Relaxed surfaces of Rh4As2GeGa (Pm)

Miller indices refer to the conventional cell with roughly a = 5.6 Å, b = 3.4 Å, c = 6.3 Å, beta = 90.2°. A slab's termination, or an adsorbate's site, needn't be the most stable one. Unless it was free, the lattice is the bulk crystal's, which may come from another functional.

A (011) slab (8 As, 4 Ga, 4 Ge and 16 Rh atoms), relaxed in r2SCAN+rVV10 with the first 12 atoms held:
32
Lattice="5.6042 0 0 0.0057 7.1441 0 0 0 25.3928" pbc="T T F"
Rh 5.59 0.271 11.046
Rh 2.807 3.853 11.052
Rh 2.808 0.757 11.314
Rh 5.582 4.397 11.352
Ga 1.101 2.317 12.176
As 1.746 5.871 12.166
Ge 3.912 4.201 13.216
As 4.582 0.692 13.251
Rh 2.807 2.184 14.075
Rh 5.596 5.745 14.069
Rh 2.814 6.231 14.338
Rh 5.582 2.727 14.375
Ge 3.847 0.474 7.348
As 4.598 4.049 7.327
Rh 2.801 5.533 8.131
Rh 0.026 1.939 8.17
Rh 5.538 6.11 8.337
Rh 2.925 2.534 8.355
As 1.739 0.453 9.074
Ga 1.094 4.021 9.104
Ge 3.925 5.879 10.202
As 4.558 2.364 10.262
As 1.721 4.194 15.145
Ga 1.11 0.649 15.202
Ge 3.923 2.453 16.287
As 4.552 6.066 16.349
Rh 0.102 3.924 17.049
Rh 2.774 0.448 17.102
Rh 2.856 4.51 17.224
Rh 5.584 1 17.321
Ga 1.068 6.029 17.919
As 1.773 2.452 18.075

A (001) slab (6 As, 3 Ga, 3 Ge and 12 Rh atoms), relaxed in r2SCAN+rVV10 with the first 12 atoms held:
24
Lattice="3.4536 0 0 0 5.6042 0 0 0 32.1979" pbc="T T F"
Rh 1.727 2.808 11.641
As 0 4.582 12.52
Ga 1.727 1.101 13.424
Rh 0 2.807 14.225
Rh 0 5.582 14.846
Ge 1.727 3.912 15.576
As 0 1.746 16.529
Rh 1.727 5.596 17.34
Rh 1.727 2.814 17.895
As 0 4.588 18.774
Ga 1.727 1.106 19.678
Rh 0 2.813 20.479
Ga 1.727 1.109 7.396
Rh 0 2.731 8.108
Rh 0 5.529 8.629
Ge 1.727 3.921 9.308
As 0 1.693 10.331
Rh 1.727 5.585 11.09
Rh 0 5.582 21.09
Ge 1.727 3.92 21.842
As 0 1.688 22.79
Rh 1.727 5.549 23.647
Rh 1.727 2.806 24.029
As 0 4.511 24.966

A (10-1) slab (6 As, 3 Ga, 3 Ge and 12 Rh atoms), relaxed in r2SCAN+rVV10 with the first 10 atoms held:
24
Lattice="3.4536 0 0 0 8.4013 0 0 0 25.8784" pbc="T T F"
As 0 3.334 10.365
Ga 1.727 1.244 11.342
Ge 1.727 6.166 11.998
Rh 1.727 3.728 12.073
Rh 0 7.909 12.077
Rh 0 5.594 13.728
Rh 1.727 1.431 13.803
As 0 3.16 13.92
As 0 7.993 14.537
Ga 1.727 5.903 15.514
Ga 1.727 5.111 7.265
Ge 1.727 1.554 7.813
Rh 0 3.33 7.913
Rh 1.727 7.489 8.156
Rh 0 0.979 9.523
Rh 1.727 5.118 9.697
As 0 6.914 9.724
Ge 1.727 2.401 16.23
Rh 0 4.174 16.233
Rh 1.727 8.368 16.269
Rh 0 1.819 17.843
Rh 1.727 5.962 17.95
As 0 7.789 18.043
As 0 4.2 18.627

A (101) slab (6 As, 3 Ga, 3 Ge and 12 Rh atoms), relaxed in r2SCAN+rVV10 with the first 10 atoms held:
24
Lattice="3.4536 0 0 0 8.3937 0 0 0 25.8889" pbc="T T F"
As 0 0.824 10.368
Ge 1.727 2.979 11.346
Ga 1.727 6.445 11.991
Rh 1.727 0.518 12.074
Rh 0 4.636 12.103
Rh 1.727 2.788 13.777
Rh 0 6.987 13.797
As 0 1.047 13.983
As 0 4.562 14.543
Ge 1.727 6.717 15.521
Ge 1.727 7.449 7.266
Ga 1.727 2.622 7.822
Rh 0 0.747 7.914
Rh 1.727 5.143 8.198
Rh 0 3.209 9.582
Rh 1.727 7.525 9.657
As 0 5.691 9.78
Ga 1.727 1.813 16.233
Rh 1.727 4.282 16.269
Rh 0 8.37 16.258
Rh 0 2.394 17.888
Rh 1.727 6.632 17.941
As 0 4.806 18.068
As 0 0.04 18.642

A (011) slab (6 As, 3 Ga, 3 Ge and 12 Rh atoms), relaxed in RPBE with the first 14 atoms held:
24
Lattice="5.7001 0 0 0.0077 7.2781 0 0 0 22.5226" pbc="T T F"
Ge 3.929 0.515 6.067
As 4.664 4.164 6.07
Rh 0.04 2.01 6.909
Rh 2.846 5.678 6.879
Rh 2.99 2.605 7.113
Rh 5.629 6.26 7.097
As 1.762 0.49 7.86
Ga 1.12 4.128 7.897
As 4.656 2.403 9.035
Ge 3.985 5.978 9
Rh 5.681 0.278 9.871
Rh 2.864 3.928 9.877
Rh 2.853 0.765 10.14
Rh 5.68 4.483 10.183
Ga 1.151 2.371 11.049
As 1.73 5.982 10.963
Ge 3.978 4.189 12.127
As 4.598 0.597 12.191
Rh 0.094 5.697 12.9
Rh 2.821 2.157 13
Rh 2.892 6.279 13.07
Rh 5.671 2.713 13.196
Ga 1.078 0.555 13.822
As 1.785 4.196 13.962

A (011) slab with H added as an adsorbate (6 As, 3 Ga, 3 Ge, 1 H and 12 Rh atoms), relaxed in RPBE with the first 14 atoms held:
25
Lattice="5.7001 0 0 0.0077 7.2781 0 0 0 22.5226" pbc="T T F"
As 1.798 4.172 6.056
Ga 1.087 0.547 6.196
Rh 5.679 2.7 6.831
Rh 2.918 6.267 6.905
Rh 2.823 2.145 7.044
Rh 0.113 5.682 7.109
As 4.608 0.584 7.83
Ge 3.991 4.181 7.896
Ga 1.127 2.364 9
As 1.772 5.983 9.011
Rh 5.68 4.483 9.839
Rh 2.853 0.765 9.883
Rh 2.864 3.928 10.146
Rh 5.681 0.278 10.152
As 4.6 2.396 10.947
Ge 4.007 5.975 11.02
As 1.762 0.475 12.138
Ga 1.119 4.069 12.097
Rh 2.972 2.558 12.913
Rh 5.665 6.196 12.966
Rh 0.015 1.984 13.058
Rh 2.851 5.641 13.199
Ge 3.948 0.472 13.949
As 4.63 4.07 14.018
H 1.275 5.622 14.009

A (011) slab with H added as an adsorbate (6 As, 3 Ga, 3 Ge, 1 H and 12 Rh atoms), relaxed in RPBE with the first 14 atoms held:
25
Lattice="5.7001 0 0 0.0077 7.2781 0 0 0 22.5226" pbc="T T F"
Ge 3.929 0.515 6.067
As 4.664 4.164 6.07
Rh 0.04 2.01 6.909
Rh 2.846 5.678 6.879
Rh 2.99 2.605 7.113
Rh 5.629 6.26 7.097
As 1.762 0.49 7.86
Ga 1.12 4.128 7.897
As 4.656 2.403 9.035
Ge 3.985 5.978 9
Rh 5.681 0.278 9.871
Rh 2.864 3.928 9.877
Rh 2.853 0.765 10.14
Rh 5.68 4.483 10.183
Ga 1.127 2.365 11.014
As 1.719 5.99 10.971
As 4.595 0.617 12.15
Ge 3.978 4.265 12.11
Rh 0.088 5.758 12.919
Rh 2.851 2.235 13.009
Rh 2.886 6.321 13.071
Rh 5.66 2.769 13.233
Ga 1.089 0.621 13.84
As 1.759 4.277 14.026
H 4.16 2.492 14.157

A (011) slab with H added as an adsorbate (6 As, 3 Ga, 3 Ge, 1 H and 12 Rh atoms), relaxed in RPBE with the first 14 atoms held:
25
Lattice="5.7001 0 0 0.0077 7.2781 0 0 0 22.5226" pbc="T T F"
As 1.798 4.172 6.056
Ga 1.087 0.547 6.196
Rh 5.679 2.7 6.831
Rh 2.918 6.267 6.905
Rh 2.823 2.145 7.044
Rh 0.113 5.682 7.109
As 4.608 0.584 7.83
Ge 3.991 4.181 7.896
Ga 1.127 2.364 9
As 1.772 5.983 9.011
Rh 5.68 4.483 9.839
Rh 2.853 0.765 9.883
Rh 2.864 3.928 10.146
Rh 5.681 0.278 10.152
As 4.606 2.394 10.922
Ge 4.02 5.983 11.021
Ga 1.133 4.102 12.14
As 1.776 0.443 12.16
Rh 2.96 2.53 12.903
Rh 5.641 6.244 12.928
Rh 0.016 1.962 13.02
Rh 2.854 5.657 13.126
Ge 3.942 0.478 13.942
As 4.664 4.103 13.889
H 4.899 4.056 15.406
